Relaxed surfaces of SeS2Hg3 (P42/mnm)

Miller indices refer to the conventional cell with roughly a = 7.2 Å, c = 12.8 Å. A slab's termination, or an adsorbate's site, needn't be the most stable one. Unless it was free, the lattice is the bulk crystal's, which may come from another functional.

A (201) slab (36 Hg, 24 S and 12 Se atoms), relaxed in r2SCAN+rVV10 with the first 28 atoms held:
72
Lattice="7.241 0 0 0 26.6487 0 0 0 24.4191" pbc="T T F"
Hg 5.916 22.909 10.333
S 1.296 22.972 10.381
S 5.945 14.05 10.554
Hg 1.325 14.113 10.602
Se 2.3 11.716 10.938
Hg 5.02 11.737 10.862
Hg 2.296 2.695 11.14
S 4.916 2.773 11.133
S 1.296 0.446 11.544
Hg 5.916 0.524 11.536
Se 5.92 18.152 11.739
Hg 1.4 18.13 11.815
S 2.325 15.818 12.123
Hg 4.945 15.755 12.075
S 4.916 6.895 12.296
Hg 2.296 6.958 12.344
Hg 5.841 4.583 12.604
Se 1.321 4.562 12.681
Hg 1.325 22.189 12.883
S 5.945 22.268 12.875
S 2.325 19.94 13.287
Hg 4.945 20.019 13.279
Se 4.941 10.998 13.481
Hg 2.221 10.976 13.557
Hg 5.916 8.601 13.817
S 1.296 8.664 13.865
S 5.945 26.39 14.039
Hg 1.325 26.453 14.087
S 5.426 2.15 6.996
Hg 3.638 0.673 7.437
Hg 7.202 0.72 7.543
S 5.085 17.497 7.613
Se 1.771 25.717 7.595
S 1.479 14.584 8.005
Hg 3.161 16.236 8.036
Se 5.915 6.142 8.076
Hg 6.775 15.93 8.053
S 2.177 3.391 8.634
S 4.922 21.39 8.619
Hg 4.572 4.139 8.794
Hg 1.028 5.554 8.912
Se 1.474 18.729 9.129
S 5.891 10.077 9.198
Hg 6.168 19.431 9.358
Hg 2.608 21.039 9.447
S 2.314 7.591 9.795
Se 5.067 25.386 9.797
Hg 5.077 7.855 9.933
Hg 0.958 9.662 9.905
Hg 2.536 25.208 10.387
Hg 4.705 24.154 14.032
Hg 6.283 13.051 14.515
Hg 2.164 14.859 14.486
S 4.927 15.122 14.624
Se 2.174 23.976 14.622
Hg 4.633 1.674 14.972
Hg 1.073 3.283 15.061
S 1.35 12.637 15.221
Se 5.767 3.984 15.29
Hg 6.214 17.159 15.507
Hg 2.669 18.575 15.625
S 2.319 1.324 15.8
S 5.064 19.323 15.786
Se 1.326 16.571 16.343
Hg 4.08 6.477 16.383
Hg 0.466 6.783 16.367
S 5.762 8.13 16.414
S 2.156 5.217 16.806
Se 5.47 23.645 16.824
Hg 0.039 21.994 16.876
Hg 3.603 22.04 16.982
S 1.815 20.564 17.423

A (102) slab (36 Hg, 24 S and 12 Se atoms), relaxed in r2SCAN+rVV10 with the first 28 atoms held:
72
Lattice="7.241 0 0 0 19.3432 0 0 0 28.8142" pbc="T T F"
S 2.325 15.012 11.945
Hg 4.945 14.985 11.87
Hg 2.296 2.016 12.144
S 4.916 1.989 12.069
S 1.296 10.891 12.751
Hg 5.916 10.961 12.787
Hg 1.4 17.124 12.935
Se 5.92 17.183 12.883
Se 2.3 6.779 13.531
Hg 5.02 6.838 13.479
Hg 2.296 13.001 13.627
S 4.916 13.072 13.663
S 1.296 2.63 14.345
Hg 5.916 2.603 14.27
Hg 1.325 8.977 14.544
S 5.945 8.95 14.469
S 2.325 17.852 15.152
Hg 4.945 17.922 15.187
Hg 2.221 4.742 15.335
Se 4.941 4.801 15.283
Se 1.321 13.74 15.932
Hg 5.841 13.799 15.879
Hg 1.325 0.619 16.027
S 5.945 0.689 16.063
S 2.325 9.591 16.745
Hg 4.945 9.564 16.67
Hg 2.296 15.938 16.944
S 4.916 15.911 16.87
S 2.208 0.734 7.297
Hg 4.023 2.148 7.777
Hg 0.503 2.204 7.984
Se 5.846 3.776 8.112
S 1.892 15.974 8.05
Hg 0.104 17.425 8.508
Hg 3.623 17.459 8.614
Se 1.984 11.975 8.717
S 5.504 18.875 8.809
Hg 4.171 13.074 9.095
S 1.611 7.84 9.476
S 5.854 14.708 9.52
Hg 6.697 8.724 9.933
Hg 1.024 13.981 10.047
S 2.228 3.771 10.238
Se 5 10.466 10.376
Hg 4.597 4.36 10.682
Hg 2.38 9.915 10.663
Se 1.653 19.023 11.023
Hg 1.317 5.872 11.25
S 5.978 6.259 11.25
Hg 6.405 0.186 11.428
Hg 0.836 11.394 17.386
S 1.263 5.321 17.564
Hg 5.924 5.708 17.564
Se 5.588 11.9 17.791
Hg 2.644 7.22 18.132
Hg 4.861 1.665 18.151
Se 2.241 1.114 18.438
S 5.013 7.809 18.577
Hg 6.217 16.942 18.767
Hg 0.544 2.856 18.881
S 5.63 3.74 19.338
S 1.387 16.215 19.294
Hg 3.07 17.85 19.719
S 1.737 12.048 20.005
Se 5.257 18.948 20.098
Hg 3.618 13.464 20.201
Hg 7.137 13.498 20.306
Se 1.395 7.804 20.702
Hg 6.738 9.376 20.831
S 5.349 14.949 20.764
Hg 3.219 9.432 21.037
S 5.033 10.846 21.517
